Relaxed surfaces of Ir7PtB8Br (Pmmn)

Miller indices refer to the conventional cell with roughly a = 3.9 Å, b = 7.8 Å, c = 15.8 Å. A slab's termination, or an adsorbate's site, needn't be the most stable one. Unless it was free, the lattice is the bulk crystal's, which may come from another functional.

A (001) slab (16 B, 2 Br, 14 Ir and 2 Pt atoms), relaxed in r2SCAN:
34
Lattice="3.9337 0 0 0 7.8808 0 0 0 29.2151" pbc="T T F"
Br 0.983 5.911 7.17
B 0.983 5.911 9.131
B 0.983 1.97 9.651
Ir 2.95 5.911 10.032
Pt 2.95 1.97 10.208
Ir 0.983 3.959 10.172
Ir 0.983 7.862 10.172
B 2.95 4.117 11.044
B 2.95 7.705 11.044
B 0.983 3.959 12.296
B 0.983 7.862 12.296
Ir 0.983 1.97 13.078
Ir 2.95 3.955 13.154
Ir 0.983 5.911 13.167
Ir 2.95 7.866 13.154
B 2.95 1.97 13.949
B 2.95 5.911 14.038
B 0.983 1.97 15.177
B 0.983 5.911 15.266
Ir 2.95 1.97 16.048
Ir 0.983 0.014 16.061
Ir 0.983 3.926 16.061
Ir 2.95 5.911 16.137
B 2.95 0.019 16.919
B 2.95 3.922 16.919
B 0.983 0.176 18.171
B 0.983 3.764 18.171
Ir 2.95 0.019 19.043
Ir 2.95 3.922 19.043
Pt 0.983 5.911 19.007
Ir 0.983 1.97 19.183
B 2.95 5.911 19.564
B 2.95 1.97 20.084
Br 2.95 1.97 22.045
